Relaxed structures: Pm-3m VTc(110) on R32 Ni3S2(10-11)

4 cells of VTc(110) on 3 of Ni3S2(10-11), with [001] along [10-1-2]; the film is strained by −0.1% and −4.9% in the plane and +1.6% along its normal. The learned potential PET-MAD placed the film on the substrate, for up to three pairs of terminations. DFT then relaxed up to 6 Å on each side of the interface, with the rest of the substrate held and the rest of the film rigid, and the same atoms of each slab alone.

The interface (27 Ni, 18 S, 24 Tc and 24 V atoms), relaxed in r2SCAN+rVV10:
93
Lattice="4.0603 4.0212 0 -8.0037 4.0212 0 0 0 35.84" pbc="T T F"
S 1.015 1.051 6.558
S -2.967 5.072 6.558
S 1.054 5.072 6.558
Ni -4.988 4.24 6.691
Ni -0.966 4.24 6.691
Ni 3.055 4.24 6.691
Ni -2.924 3.072 7.55
Ni 1.098 3.072 7.55
Ni -2.885 7.093 7.55
Ni 0.121 1.109 8.648
S -4.921 3.098 8.581
S -0.9 3.098 8.581
S 3.122 3.098 8.581
Ni -3.861 5.13 8.648
Ni 0.16 5.13 8.648
Ni -4.949 4.065 10.58
Ni -0.928 4.065 10.58
Ni 3.094 4.065 10.58
S -6.937 5.063 10.625
S -2.916 5.063 10.625
S 1.106 5.063 10.625
Ni -2.927 3.034 11.604
Ni 1.094 3.034 11.604
Ni -2.888 7.055 11.604
Ni 0.034 1.051 12.622
S -4.952 3.056 12.596
S -0.921 3.054 12.596
Ni -3.927 5.071 12.601
Ni 0.095 5.07 12.633
S -4.916 7.062 12.583
Ni -0.962 4.045 14.603
Ni 2.963 4.011 14.57
Ni -4.996 4.076 14.553
S -2.919 5.04 14.559
S 0.934 1.033 14.661
S 1.032 5.051 14.658
Ni -2.905 7.069 15.64
Ni -2.948 3.008 15.696
Ni 0.992 2.959 15.84
S -4.944 6.898 16.531
Ni -3.868 5.061 16.56
Ni -0.239 0.934 16.651
S -1.006 3.097 16.738
S -5.058 3.247 16.661
Ni -0.056 5.139 16.662
V -2.869 7.052 18.458
V -1.932 1.998 18.576
Tc 2.616 3.582 18.676
Tc -2.371 4.536 18.697
V -4.912 5.031 18.721
Tc 0.664 1.532 18.836
Tc -4.391 2.502 18.794
V 0.151 3.981 18.785
V -0.388 0.53 20.82
Tc -0.885 3.024 20.849
V -3.375 3.545 20.816
Tc -5.899 4.027 20.828
Tc 1.159 5.038 20.849
V -1.367 5.55 20.806
Tc -3.866 6.062 20.773
V 1.65 2.534 20.905
Tc 0.618 1.526 22.994
V -1.892 2.029 22.989
Tc -4.396 2.531 22.986
Tc 2.656 3.533 22.99
V 0.134 4.049 22.994
Tc -2.372 4.55 22.98
V -4.864 5.04 22.982
V -2.844 7.056 22.973
V -0.396 0.522 25.138
V 1.634 2.533 25.138
Tc -0.873 3.035 25.143
V -3.383 3.538 25.138
Tc -5.89 4.041 25.143
Tc 1.157 5.046 25.143
V -1.352 5.549 25.138
Tc -3.86 6.051 25.143
Tc 0.622 1.529 27.269
V -1.887 2.032 27.275
Tc -4.395 2.534 27.269
Tc 2.652 3.539 27.269
V 0.143 4.043 27.275
Tc -2.365 4.545 27.269
V -4.874 5.048 27.275
V -2.844 7.059 27.275
Tc -0.872 3.034 29.327
Tc -5.889 4.04 29.327
Tc 1.158 5.045 29.327
Tc -3.859 6.05 29.327
V -0.394 0.522 29.379
V 1.636 2.533 29.379
V -3.381 3.538 29.379
V -1.35 5.549 29.379

The strained slab of Pm-3m VTc(110) alone (24 Tc and 24 V atoms), relaxed in r2SCAN+rVV10:
48
Lattice="4.0603 4.0212 0 -8.0037 4.0212 0 0 0 24" pbc="T T F"
Tc 0.632 1.534 6.681
V -1.876 2.037 6.672
Tc -4.385 2.539 6.681
Tc 2.662 3.544 6.681
V 0.154 4.047 6.672
Tc -2.355 4.55 6.681
V -4.863 5.053 6.672
V -2.833 7.063 6.672
V -0.383 0.529 8.744
V 1.647 2.539 8.744
V -3.37 3.545 8.744
V -1.34 5.555 8.744
Tc -0.861 3.042 8.751
Tc -5.878 4.047 8.751
Tc 1.169 5.052 8.751
Tc -3.848 6.058 8.751
Tc 0.632 1.534 10.905
V -1.877 2.037 10.912
Tc -4.385 2.539 10.905
Tc 2.662 3.545 10.905
V 0.154 4.047 10.912
Tc -2.355 4.55 10.905
V -4.863 5.052 10.912
V -2.833 7.063 10.912
V -0.384 0.529 13.062
V 1.647 2.539 13.062
Tc -0.861 3.042 13.067
V -3.37 3.545 13.062
Tc -5.878 4.047 13.067
Tc 1.169 5.052 13.067
V -1.34 5.555 13.062
Tc -3.848 6.058 13.067
Tc 0.634 1.535 15.193
V -1.875 2.039 15.199
Tc -4.383 2.541 15.193
Tc 2.664 3.546 15.193
V 0.155 4.049 15.199
Tc -2.353 4.551 15.193
V -4.861 5.055 15.199
V -2.831 7.065 15.199
V -0.382 0.529 17.303
V 1.649 2.539 17.303
Tc -0.86 3.041 17.251
V -3.368 3.545 17.303
Tc -5.877 4.046 17.251
Tc 1.17 5.051 17.251
V -1.338 5.555 17.303
Tc -3.847 6.057 17.251
